Relaxed point defects in Sn5ZrZnO13 (C2/m)

Each is one defect in a periodic cell, named by the atoms that it adds and removes. Nearby atoms may have rearranged, and its site needn't be the most stable one. Unless it was free, the lattice is the bulk crystal's, which may come from another functional.

O in place of one Zr atom (O79Sn30Zn6Zr5, charge -5, atomic moments summing to 0.9 μB), loosely relaxed in r2SCAN:
120
Lattice="0 9.6417 0 -12.7446 4.8209 0.1608 3.8573 4.8209 12.2535" pbc="T T T"
Sn -0.017 9.641 0.011
Sn -0.002 3.247 0.052
Sn -0.002 6.393 0.052
O -8.866 6.417 0.281
O -8.789 9.642 0.336
O -8.868 12.865 0.281
O -1.811 3.207 1.042
O -1.811 6.434 1.042
O -1.789 9.641 1.041
O -12.044 6.414 1.246
O -12.063 9.642 1.2
O -12.044 12.868 1.246
Zn -8.568 4.82 1.313
Zn -8.504 8.012 1.312
Zn -8.505 11.27 1.313
Sn -3.046 8.032 1.548
Sn -3.046 11.25 1.548
Sn -3.039 4.82 1.558
O -6.657 8.027 2.043
O -6.658 11.256 2.043
O -6.727 4.821 2.073
O -4.21 9.642 2.119
O -4.204 3.215 2.158
O -4.204 6.426 2.158
O -9.657 7.747 2.852
O -9.656 11.537 2.855
O -9.872 14.463 2.884
Sn -6.001 9.641 3.141
Sn -6.014 6.425 3.164
Zr -11.236 6.559 3.196
Zr -11.235 12.724 3.197
Sn -6.014 12.858 3.163
O -2.193 4.821 3.445
O -2.213 8.063 3.442
O -2.213 11.222 3.442
O 0.209 3.032 3.605
O 0.209 6.609 3.606
O 0.34 9.641 3.615
O -7.733 9.642 4.196
O -5.277 4.821 4.313
O -7.709 6.41 4.276
O -5.299 8.035 4.313
O -5.299 11.248 4.313
O -7.709 12.876 4.275
Sn -1.492 3.21 4.532
Sn -1.492 6.433 4.532
O -10.45 9.639 4.535
Sn -1.471 9.642 4.536
Sn -9.01 8.106 4.833
Sn -9.008 11.179 4.835
Sn -8.901 14.464 4.802
O -10.191 6.418 5.144
O -10.19 12.867 5.145
O -3.232 6.452 5.601
O -3.253 9.644 5.62
O -3.232 12.834 5.601
O -0.881 4.822 5.742
O -0.89 8.055 5.764
O -0.89 11.23 5.764
Sn -4.362 4.823 6.142
Sn -4.455 8.045 6.168
Sn -4.456 11.242 6.169
O -9.352 9.652 6.334
O -7.774 7.837 6.521
O -7.76 11.451 6.517
O -8.073 14.464 6.714
O -5.507 6.38 6.83
O -5.627 9.642 6.764
O -5.504 12.908 6.833
O 1.253 9.643 7.323
O 1.25 6.436 7.355
O 1.251 12.85 7.355
Sn -7.575 9.644 7.548
Sn -0.021 4.822 7.56
Sn -0.031 8.038 7.581
Sn -0.031 11.247 7.58
Sn -7.31 12.873 7.806
Sn -7.311 16.055 7.805
O -3.561 8.041 8.027
O -3.561 11.245 8.028
O -3.503 14.465 8.016
O -1.167 6.427 8.212
O -1.163 9.643 8.226
O -1.167 12.858 8.212
O -9.23 12.811 8.729
O -9.231 16.116 8.731
O -6.857 8.082 8.914
O -9.22 9.642 8.912
O -6.859 11.203 8.916
O -6.842 14.464 9.004
Zr 2.434 9.642 9.13
Sn -2.974 6.431 9.217
Zr 2.363 6.425 9.228
Sn -2.972 9.643 9.219
Sn -2.974 12.857 9.216
Zr 2.361 12.86 9.23
O 0.958 4.822 9.532
O 0.986 8.058 9.518
O 0.985 11.227 9.518
O -4.782 9.642 10.136
O -4.804 12.863 10.119
O -4.803 16.063 10.12
O -2.242 8.033 10.299
O -2.244 11.254 10.299
O -2.27 14.464 10.317
Sn -5.946 8.046 10.777
Sn -5.946 11.238 10.777
Sn -5.921 14.463 10.88
O 3.08 9.641 11.042
O 3.108 6.453 11.132
Zn -0.455 8.046 11.085
Zn -0.459 11.241 11.087
O 3.108 12.83 11.133
Zn -0.504 14.464 11.113
O -7.186 9.642 11.318
O -7.176 12.846 11.292
O -7.176 16.08 11.291
O -0.004 6.431 11.967
O -0.041 9.643 12.001
O -0.003 12.854 11.966

O in place of one Sn atom (O79Sn29Zn6Zr6, charge -2), loosely relaxed in r2SCAN:
120
Lattice="0 9.6417 0 -12.7446 4.8209 0.1608 3.8573 4.8209 12.2535" pbc="T T T"
O -8.159 9.355 0.104
Zn -7.861 11.282 0.416
O -9.068 6.368 0.523
O -9.089 12.772 0.599
O -1.758 3.204 1.077
O -1.734 6.428 1.077
O -1.787 9.643 1.102
Zn -8.436 4.759 1.288
O -12.131 6.384 1.34
O -12.07 9.623 1.321
O -12.133 12.876 1.312
Zn -8.483 7.938 1.377
Sn -2.977 4.826 1.558
Sn -3 8.025 1.558
Sn -3.02 11.249 1.567
O -6.627 11.243 1.975
O -6.664 4.824 2.084
O -6.68 8.005 2.121
O -4.131 3.227 2.211
O -4.131 6.421 2.211
O -4.153 9.631 2.193
O -9.887 8.048 2.879
O -9.933 11.183 2.935
O -9.872 14.484 2.904
Sn -5.962 9.641 3.134
Zr -11.163 12.824 3.098
Sn -5.96 12.842 3.135
Zr -11.289 6.405 3.209
Sn -5.932 6.419 3.192
Zr -11.292 9.654 3.223
O -2.079 4.821 3.439
O -2.1 11.248 3.445
O -2.123 8.039 3.453
O 0.319 6.466 3.625
O 0.353 9.6 3.64
O 0.323 3.192 3.656
O -7.72 6.426 4.237
O -7.709 9.638 4.241
O -7.718 12.841 4.209
O -5.297 4.805 4.337
O -5.283 8.047 4.333
O -5.311 11.244 4.307
Sn -1.518 3.214 4.59
Sn -1.502 6.44 4.581
Sn -1.487 9.638 4.576
Sn -8.876 11.239 4.832
Sn -8.885 14.456 4.833
Sn -8.876 8.029 4.851
O -10.175 6.436 5.068
O -10.16 9.621 5.109
O -10.159 12.844 5.054
O -3.248 6.422 5.642
O -3.247 9.665 5.638
O -0.791 4.827 5.698
O -0.834 8.041 5.732
O -0.793 11.252 5.7
O -3.25 12.867 5.657
Sn -4.437 8.046 6.193
Sn -4.458 11.257 6.188
Sn -4.469 14.473 6.218
O -5.639 6.452 6.712
O -8.073 8.021 6.719
O -5.634 9.652 6.733
O -8.075 11.255 6.71
O -5.646 12.849 6.708
O -8.135 14.464 6.682
O 1.236 6.451 7.348
O 1.251 12.865 7.341
O 1.247 9.638 7.352
Sn -0.034 4.84 7.579
Sn -0.075 8.058 7.62
Sn -0.03 11.252 7.584
Sn -7.355 9.638 7.836
Sn -7.349 12.882 7.87
Sn -7.341 16.04 7.878
O -1.229 6.432 8.129
O -3.635 8.065 8.075
O -1.247 9.686 8.113
O -3.671 11.294 8.101
O -1.211 12.87 8.098
O -3.654 14.494 8.107
O -9.217 9.642 8.791
O -9.241 12.841 8.778
O -9.241 16.092 8.781
O -6.735 14.457 8.891
O -6.716 8.038 8.955
O -6.738 11.239 8.957
Zr 2.361 6.431 9.192
Zr 2.397 9.646 9.193
Sn -2.923 12.897 9.226
Zr 2.356 12.858 9.202
Sn -2.968 6.475 9.275
Sn -3.019 9.674 9.278
O 0.951 4.826 9.508
O 0.974 8.046 9.524
O 0.96 11.247 9.518
O -2.077 8.117 10.214
O -4.784 9.677 10.344
O -2.193 11.28 10.272
O -2.158 14.486 10.26
O -4.611 12.766 10.47
O -4.38 16.404 10.634
Sn -5.967 7.966 10.936
Sn -6.041 11.24 10.95
O 2.98 6.381 11.138
Zn -0.389 8.059 11.118
O 3.042 9.629 11.13
Zn -0.451 11.251 11.115
O 2.994 12.876 11.134
O -5.039 14.008 11.1
Zn -0.429 14.466 11.126
O -7.251 9.598 11.336
O -7.337 12.683 11.291
O -7.286 16.163 11.277
O -0.049 6.439 12.033
O 0.002 9.663 12.029
O -0.012 12.855 12.017
Sn 3.828 8.02 12.241
Sn 3.775 14.452 12.248
Sn -8.885 16.055 12.378

O in place of one Sn atom (O79Sn29Zn6Zr6, charge -4), loosely relaxed in r2SCAN:
120
Lattice="0 9.6417 0 -12.7446 4.8209 0.1608 3.8573 4.8209 12.2535" pbc="T T T"
O -9.267 9.29 0.195
O -8.932 12.895 0.428
O -9.062 6.373 0.524
Zn -8.013 7.962 0.641
O -1.775 3.187 1.014
O -1.76 6.433 1.033
O -1.764 9.633 1.071
Zn -8.296 11.361 1.225
O -12.122 6.394 1.296
O -12.24 9.588 1.274
Zn -8.494 4.813 1.368
O -9.62 10.043 1.388
O -12.119 12.876 1.371
Sn -2.965 4.811 1.532
Sn -2.987 8.031 1.537
Sn -2.996 11.242 1.534
O -6.606 8.032 1.986
O -6.59 11.255 2.043
O -6.664 4.809 2.087
O -4.126 3.215 2.194
O -4.118 6.42 2.193
O -4.126 9.635 2.206
O -9.835 7.95 2.926
Zr -10.989 9.683 2.916
O -9.894 14.444 2.932
Sn -5.94 6.426 3.136
Zr -11.222 6.483 3.142
Sn -5.945 9.635 3.144
O -9.866 11.491 3.078
Sn -5.921 12.864 3.184
Zr -11.349 12.869 3.302
O -2.093 4.816 3.412
O -2.038 8.037 3.409
O -2.075 11.255 3.413
O 0.388 3.266 3.556
O 0.359 6.349 3.577
O 0.343 9.727 3.7
O -7.691 6.435 4.217
O -7.687 9.67 4.223
O -5.26 4.834 4.318
O -5.29 8.031 4.297
O -5.274 11.244 4.311
O -7.693 12.873 4.251
Sn -1.423 3.224 4.523
Sn -1.455 6.409 4.537
Sn -1.494 9.658 4.574
Sn -8.862 8.044 4.814
Sn -8.896 14.481 4.838
Sn -8.891 11.294 4.885
O -10.129 9.654 5.018
O -10.154 6.449 5.091
O -10.181 12.914 5.196
O -3.218 6.435 5.584
O -3.247 9.64 5.583
O -3.214 12.854 5.574
O -0.818 4.819 5.71
O -0.757 8.026 5.671
O -0.813 11.27 5.712
Sn -4.398 4.816 6.186
Sn -4.43 8.03 6.168
Sn -4.418 11.26 6.177
O -5.601 6.427 6.693
O -8.047 8.029 6.676
O -5.618 9.644 6.685
O -8.055 11.263 6.713
O -5.613 12.856 6.687
O -8.103 14.471 6.675
O 1.223 6.413 7.339
O 1.235 9.647 7.337
O 1.226 12.861 7.346
Sn -0.08 4.816 7.601
Sn -0.058 8.033 7.593
Sn -0.064 11.25 7.606
Sn -7.339 9.64 7.81
Sn -7.315 12.883 7.875
Sn -7.312 16.04 7.855
O -3.572 8.051 8.003
O -3.602 11.249 8.038
O -3.583 14.439 8.047
O -1.232 6.431 8.141
O -1.239 9.636 8.083
O -1.227 12.851 8.16
O -9.248 12.812 8.728
O -9.239 16.109 8.732
O -9.22 9.644 8.761
O -6.736 8.048 8.902
O -6.672 11.229 8.892
O -6.765 14.462 8.903
Zr 2.431 9.642 9.126
Zr 2.351 6.422 9.192
Sn -3.008 9.637 9.248
Zr 2.365 12.858 9.192
Sn -3.011 6.428 9.268
Sn -3.001 12.845 9.293
O 0.947 4.815 9.508
O 0.972 8.044 9.505
O 0.983 11.237 9.509
O -2.151 8.062 10.241
O -4.779 9.631 10.244
O -2.105 11.198 10.223
O -2.178 14.462 10.276
O -4.649 16.174 10.295
O -4.477 12.63 10.574
Sn -5.914 7.936 10.862
Sn -5.946 11.288 10.897
O 2.941 6.338 11.126
Zn -0.436 8.041 11.099
O 3.024 9.639 11.064
Zn -0.398 11.236 11.095
O -7.436 12.589 11.105
O 2.978 12.888 11.132
Zn -0.448 14.461 11.105
O -7.349 16.25 11.235
O -7.199 9.605 11.297
O -0.055 6.426 12.018
O -0.015 9.636 12.021
O -0.046 12.852 12.019
Sn 3.825 8.007 12.162
Sn 3.847 14.438 12.228
Sn -8.892 16.056 12.375

O in place of one Sn atom (O79Sn29Zn6Zr6, charge -1, atomic moments summing to 0.9 μB), loosely relaxed in r2SCAN:
120
Lattice="0 9.6417 0 -12.7446 4.8209 0.1608 3.8573 4.8209 12.2535" pbc="T T T"
Sn -0.072 9.629 0.009
O -8.321 9.364 0.109
Zn -7.779 11.327 0.382
O -9.007 6.368 0.467
O -8.999 12.793 0.524
O -1.75 3.204 1.078
O -1.726 6.431 1.079
O -1.781 9.648 1.1
Zn -8.444 4.765 1.312
O -12.105 6.389 1.336
O -12.057 9.621 1.322
O -12.11 12.878 1.322
Zn -8.469 7.872 1.439
Sn -2.973 4.827 1.548
Sn -2.996 8.027 1.553
Sn -3.019 11.253 1.561
O -6.62 11.234 1.947
O -6.665 4.829 2.082
O -6.668 8.016 2.096
O -4.136 3.229 2.196
O -4.129 6.423 2.201
O -4.15 9.633 2.188
O -9.886 8.046 2.867
O -9.947 11.203 2.935
O -9.884 14.482 2.89
Sn -5.953 9.643 3.134
Zr -11.204 12.827 3.147
Sn -5.956 12.847 3.128
Zr -11.301 6.413 3.226
Sn -5.921 6.421 3.187
Zr -11.289 9.661 3.226
O -2.096 4.821 3.443
O -2.111 11.251 3.449
O -2.128 8.043 3.455
O 0.302 6.455 3.636
O 0.319 3.201 3.66
O 0.337 9.614 3.655
O -7.723 6.436 4.208
O -7.71 9.639 4.223
O -7.719 12.841 4.189
O -5.299 4.807 4.334
O -5.287 8.048 4.33
O -5.316 11.248 4.299
Sn -1.526 3.217 4.591
Sn -1.522 6.439 4.584
Sn -1.508 9.642 4.585
Sn -8.872 11.244 4.819
Sn -8.877 14.46 4.814
Sn -8.872 8.033 4.851
O -10.169 6.439 5.062
O -10.156 9.623 5.101
O -10.154 12.853 5.061
O -0.802 4.83 5.703
O -3.257 6.424 5.653
O -0.842 8.042 5.735
O -3.258 9.667 5.654
O -0.805 11.253 5.709
O -3.257 12.867 5.665
Sn -4.447 8.045 6.197
Sn -4.467 11.261 6.187
Sn -4.478 14.472 6.215
O -5.644 6.451 6.713
O -8.072 8.019 6.717
O -5.637 9.653 6.741
O -8.077 11.254 6.704
O -5.654 12.848 6.704
O -8.133 14.466 6.665
O 1.251 6.453 7.341
O 1.264 12.862 7.339
O 1.25 9.64 7.352
Sn -0.012 4.84 7.567
Sn -0.06 8.058 7.611
Sn -0.022 11.25 7.583
Sn -7.361 9.636 7.833
Sn -7.361 12.885 7.856
Sn -7.351 16.029 7.87
O -1.208 6.432 8.144
O -3.637 8.058 8.083
O -1.237 9.68 8.143
O -3.685 11.308 8.115
O -1.189 12.874 8.105
O -3.65 14.491 8.106
O -9.213 9.641 8.793
O -9.241 12.848 8.782
O -9.241 16.085 8.788
O -6.733 14.451 8.884
O -6.721 8.026 8.952
O -6.751 11.242 8.962
Zr 2.367 6.434 9.197
Zr 2.389 9.645 9.212
Sn -2.9 12.903 9.205
Zr 2.36 12.857 9.213
Sn -2.948 6.472 9.253
Sn -3.015 9.677 9.273
O 0.961 4.829 9.507
O 0.971 8.041 9.526
O 0.961 11.251 9.521
O -2.14 8.104 10.267
O -4.794 9.654 10.309
O -2.225 11.295 10.289
O -2.178 14.482 10.286
O -4.649 12.833 10.485
O -4.41 16.267 10.628
Sn -5.969 7.948 10.912
Sn -6.051 11.196 10.93
O 3.034 6.395 11.135
Zn -0.403 8.06 11.111
O 3.065 9.626 11.137
Zn -0.463 11.256 11.116
O 3.02 12.873 11.139
Zn -0.419 14.468 11.117
O -5.153 14.008 11.156
O -7.243 9.581 11.345
O -7.271 12.705 11.328
O -7.252 16.137 11.311
O -0.04 6.441 12.022
O 0.007 9.664 12.015
O -0.008 12.858 12.011
Sn 3.844 8.025 12.25
Sn -8.872 16.059 12.389

O in place of one Sn atom (O79Sn29Zn6Zr6, charge -3, atomic moments summing to 0.9 μB), loosely relaxed in r2SCAN:
120
Lattice="0 9.6417 0 -12.7446 4.8209 0.1608 3.8573 4.8209 12.2535" pbc="T T T"
Zn -7.708 7.871 0.299
O -9.345 9.082 0.288
O -8.997 6.45 0.503
O -8.981 12.926 0.478
O -1.747 3.206 1.031
O -1.751 6.437 1.039
O -1.758 9.638 1.07
O -12.103 6.404 1.312
O -12.162 9.612 1.27
Zn -8.505 4.871 1.364
O -9.439 9.851 1.385
Zn -8.375 11.464 1.401
O -12.127 12.884 1.377
Sn -2.971 4.82 1.533
Sn -2.992 8.039 1.536
Sn -2.985 11.252 1.53
O -6.595 8.048 1.899
O -6.601 11.277 2.038
O -6.671 4.817 2.073
O -4.121 3.221 2.188
O -4.124 6.428 2.185
O -4.127 9.649 2.195
O -9.913 14.459 2.926
O -9.904 7.967 2.979
Zr -11.073 9.657 2.997
O -9.872 11.425 2.997
Sn -5.954 6.439 3.108
Sn -5.957 9.645 3.112
Zr -11.262 6.476 3.185
Sn -5.913 12.876 3.178
Zr -11.351 12.872 3.289
O -2.105 4.828 3.416
O -2.055 8.038 3.412
O -2.082 11.256 3.416
O 0.347 3.281 3.581
O 0.353 6.358 3.602
O 0.323 9.699 3.701
O -7.709 6.447 4.187
O -7.71 9.662 4.187
O -7.715 12.865 4.208
O -5.281 4.846 4.313
O -5.32 8.041 4.273
O -5.291 11.245 4.305
Sn -1.465 3.229 4.538
Sn -1.478 6.418 4.549
Sn -1.516 9.655 4.58
Sn -8.873 8.041 4.83
Sn -8.892 14.481 4.825
Sn -8.884 11.282 4.876
O -10.136 9.666 5.045
O -10.16 6.437 5.107
O -10.176 12.888 5.145
O -3.242 6.438 5.588
O -3.267 9.642 5.587
O -3.239 12.858 5.585
O -0.835 4.825 5.713
O -0.784 8.028 5.686
O -0.818 11.269 5.705
Sn -4.429 4.823 6.186
Sn -4.448 8.033 6.162
Sn -4.444 11.259 6.173
O -5.621 6.437 6.686
O -8.055 8.028 6.686
O -5.634 9.64 6.686
O -8.049 11.263 6.708
O -5.63 12.856 6.682
O -8.106 14.467 6.66
O 1.223 6.424 7.341
O 1.239 9.638 7.336
O 1.239 12.864 7.335
Sn -0.065 4.824 7.589
Sn -0.067 8.034 7.6
Sn -0.044 11.247 7.588
Sn -7.342 9.637 7.821
Sn -7.327 12.888 7.872
Sn -7.319 16.033 7.856
O -3.599 8.048 8.013
O -3.617 11.251 8.039
O -1.239 9.647 8.085
O -1.214 12.852 8.137
O -3.599 14.443 8.051
O -1.237 6.424 8.152
O -9.249 12.815 8.735
O -9.232 16.098 8.743
O -9.215 9.657 8.765
O -6.753 8.039 8.925
O -6.664 11.235 8.892
O -6.751 14.459 8.896
Zr 2.425 9.639 9.139
Zr 2.349 6.426 9.203
Sn -3.009 9.636 9.245
Sn -2.974 12.845 9.245
Zr 2.378 12.863 9.177
Sn -3.018 6.431 9.28
O 0.951 4.812 9.503
O 0.973 8.048 9.509
O 0.989 11.245 9.501
O -2.148 8.066 10.236
O -2.109 11.207 10.229
O -4.774 9.63 10.266
O -2.182 14.447 10.284
O -4.624 16.154 10.372
O -4.424 12.624 10.59
Sn -5.907 7.927 10.877
Sn -5.953 11.277 10.892
O 2.958 6.35 11.135
Zn -0.44 8.05 11.102
O 3.041 9.642 11.082
Zn -0.382 11.242 11.077
O -7.415 12.603 11.106
O 3.01 12.892 11.119
Zn -0.435 14.471 11.096
O -7.184 9.606 11.315
O -7.279 16.202 11.331
O -0.03 6.436 12.007
O 0.002 9.645 12.012
O -0.042 12.857 12.012
Sn -8.9 12.831 12.331
Sn -8.898 16.077 12.37
Sn -8.891 19.27 12.395

Zn in place of one O atom (O77Sn30Zn7Zr6, charge +2), loosely relaxed in r2SCAN:
120
Lattice="0 9.6417 0 -12.7446 4.8209 0.1608 3.8573 4.8209 12.2535" pbc="T T T"
Sn -0.005 3.213 0.011
Sn -0.004 6.429 0.012
O -8.477 9.64 0.23
O -8.919 6.438 0.408
O -8.918 12.841 0.408
O -1.816 9.642 0.949
O -1.756 3.196 1.045
O -1.755 6.445 1.045
Zn -8.401 4.819 1.241
O -12.056 6.412 1.279
O -12.034 9.641 1.32
O -12.056 12.87 1.28
Zn -8.487 8.008 1.369
Zn -8.487 11.271 1.371
Sn -2.987 4.821 1.529
Sn -3.014 8.028 1.572
Sn -3.014 11.255 1.572
O -6.648 8.059 2.04
O -6.648 11.223 2.04
O -6.656 4.82 2.068
O -4.125 3.23 2.199
O -4.125 6.412 2.197
O -4.123 9.641 2.224
O -9.867 14.462 2.85
O -9.887 8.069 2.851
O -9.888 11.213 2.852
Sn -5.938 6.426 3.134
Sn -5.938 12.855 3.134
Zr -11.238 6.415 3.182
Sn -5.934 9.641 3.174
Zr -11.239 12.867 3.183
Zr -11.32 9.641 3.272
O -2.051 4.82 3.409
O -2.076 8.043 3.429
O -2.076 11.239 3.429
O 0.334 3.174 3.64
O 0.333 6.466 3.639
O 0.346 9.641 3.63
O -7.713 6.444 4.191
O -7.716 9.642 4.225
O -7.712 12.838 4.191
O -5.317 4.82 4.333
O -5.307 8.023 4.324
O -5.307 11.258 4.324
Sn -1.516 3.209 4.574
Sn -1.517 6.431 4.574
Sn -1.495 9.641 4.59
Sn -8.869 8.036 4.819
Sn -8.87 11.246 4.82
Sn -8.848 14.462 4.787
O -10.146 6.426 5.041
O -10.146 12.856 5.041
O -10.164 9.641 5.076
O -3.248 6.418 5.644
O -3.261 9.641 5.611
O -3.249 12.865 5.644
O -0.79 4.82 5.698
O -0.831 8.027 5.737
O -0.832 11.255 5.738
Sn -4.455 4.821 6.177
Sn -4.443 8.035 6.165
Sn -4.443 11.247 6.165
O -8.037 14.462 6.647
O -8.081 8.034 6.693
O -5.623 9.641 6.749
O -8.082 11.248 6.694
O -5.605 6.429 6.787
O -5.605 12.854 6.786
O 1.271 6.433 7.324
O 1.27 12.849 7.324
O 1.255 9.641 7.367
Sn 0.007 4.82 7.559
Sn -0.025 8.033 7.598
Sn -0.026 11.25 7.598
Sn -7.34 9.641 7.817
Sn -7.374 12.862 7.798
Sn -7.375 16.062 7.798
O -3.594 8.052 8.031
O -3.593 11.231 8.031
O -3.552 14.462 8.085
O -1.158 6.392 8.238
O -1.182 9.641 8.198
O -1.158 12.891 8.24
O -9.191 9.64 8.742
O -9.214 12.912 8.76
O -9.215 16.014 8.761
O -6.787 14.462 8.948
O -6.817 8.018 8.981
O -6.819 11.264 8.981
Zr 2.444 6.45 9.128
Zr 2.442 12.833 9.129
Sn -2.984 6.478 9.174
Sn -2.97 9.641 9.237
Sn -2.985 12.805 9.175
Zr 2.314 9.641 9.254
O 1.048 4.821 9.51
O 0.993 7.996 9.539
O 0.993 11.286 9.538
O -4.771 9.641 10.207
O -4.759 12.857 10.204
O -4.758 16.066 10.205
O -2.253 8.031 10.304
O -2.252 11.252 10.304
Sn -5.923 14.461 10.813
Sn -5.911 8.039 10.863
Sn -5.912 11.242 10.862
O 3.154 6.444 11.076
Zn -0.481 8.039 11.113
O 3.166 9.642 11.131
Zn -0.48 11.247 11.112
O 3.154 12.839 11.076
Zn -0.02 14.466 11.135
O -7.163 9.64 11.331
O -7.109 12.886 11.407
O -7.109 16.038 11.406
Zn -2.83 14.471 11.628
O 0.058 9.643 11.956
O -0.152 6.431 12.068
O -0.148 12.856 12.065
Sn 3.836 4.821 12.22

Zn in place of one O atom (O77Sn30Zn7Zr6, charge +4), loosely relaxed in r2SCAN:
120
Lattice="0 9.6417 0 -12.7446 4.8209 0.1608 3.8573 4.8209 12.2535" pbc="T T T"
O -8.604 9.642 0.277
O -8.964 6.454 0.439
O -8.961 12.829 0.438
Zn -5.596 9.638 0.638
O -1.957 9.642 0.772
O -1.831 3.17 0.966
O -1.83 6.471 0.966
Zn -8.455 4.821 1.234
O -12.129 6.399 1.27
Zn -8.502 8.052 1.337
O -12.092 9.64 1.309
Zn -8.501 11.231 1.338
O -12.127 12.881 1.271
Sn -3.01 4.821 1.493
Sn -3.036 8.008 1.626
Sn -3.037 11.275 1.627
O -6.683 4.822 2.022
O -6.594 8.181 1.995
O -6.594 11.102 1.995
O -4.166 3.236 2.174
O -4.166 6.407 2.173
O -4.19 9.641 2.252
O -9.887 14.462 2.844
O -9.903 8.071 2.87
O -9.904 11.212 2.87
Sn -5.983 6.423 3.095
Sn -5.983 12.862 3.094
Zr -11.244 6.418 3.159
Zr -11.334 9.642 3.247
Zr -11.244 12.864 3.161
O -2.066 4.82 3.385
O -2.075 8.051 3.428
Sn -5.982 9.641 3.396
O -2.076 11.232 3.429
O 0.32 3.169 3.638
O 0.319 6.471 3.638
O 0.336 9.641 3.63
O -7.748 6.473 4.142
O -7.747 12.81 4.141
O -5.359 4.821 4.304
O -5.321 7.968 4.324
O -7.767 9.642 4.311
O -5.32 11.316 4.323
Sn -1.51 3.217 4.578
Sn -1.51 6.424 4.578
Sn -1.471 9.641 4.618
Sn -8.848 14.461 4.782
Sn -8.938 8.027 4.862
Sn -8.939 11.257 4.862
O -10.17 6.4 5.047
O -10.171 12.883 5.048
O -10.217 9.641 5.095
O -3.298 9.642 5.526
O -0.813 4.82 5.714
O -3.246 6.41 5.659
O -3.246 12.874 5.658
O -0.87 8.021 5.772
O -0.869 11.262 5.771
Sn -4.48 4.821 6.137
Sn -4.441 8.037 6.145
Sn -4.44 11.247 6.145
O -5.667 9.642 6.631
O -7.981 14.463 6.622
O -8.112 8.012 6.722
O -8.114 11.272 6.723
O -5.565 6.43 6.821
O -5.565 12.854 6.82
O 1.233 6.434 7.321
O 1.233 12.849 7.321
O 1.22 9.642 7.397
Sn -0.026 4.821 7.584
Sn -0.05 8.031 7.634
Sn -0.05 11.253 7.633
Sn -7.314 9.642 7.801
Sn -7.356 12.877 7.819
Sn -7.356 16.049 7.82
O -3.618 8.156 7.994
O -3.618 11.127 7.994
O -3.529 14.463 8.136
O -1.195 6.379 8.289
O -1.195 9.642 8.253
O -1.195 12.904 8.29
O -9.146 9.641 8.734
O -9.208 12.961 8.767
O -9.209 15.965 8.767
Zr 2.498 6.464 9.04
O -6.772 8.024 8.965
O -6.773 11.26 8.965
Zr 2.496 12.82 9.042
O -6.738 14.463 8.962
Sn -3.078 6.57 9.052
Sn -3.08 12.714 9.051
Sn -2.951 9.641 9.318
Zr 2.265 9.642 9.285
O 1.115 4.821 9.471
O 0.982 7.956 9.565
O 0.981 11.327 9.565
O -4.716 12.858 10.206
O -4.716 16.066 10.206
O -2.27 7.971 10.301
O -4.746 9.642 10.258
O -2.272 11.312 10.3
Sn -5.907 8.03 10.87
Sn -5.908 11.252 10.87
Sn -5.88 14.462 10.857
O 3.115 6.427 11.041
O 3.116 12.853 11.042
Zn -0.499 7.968 11.142
O 3.12 9.641 11.147
Zn -0.5 11.319 11.139
O -7.156 9.641 11.312
Zn 0.617 14.465 11.275
O -7.132 12.876 11.364
O -7.131 16.048 11.363
O -0.026 9.644 11.935
O -0.378 13.021 12.139
O -0.379 15.906 12.139
Sn 3.836 8.026 12.23
Sn 3.838 11.254 12.231
Sn -8.9 9.64 12.331
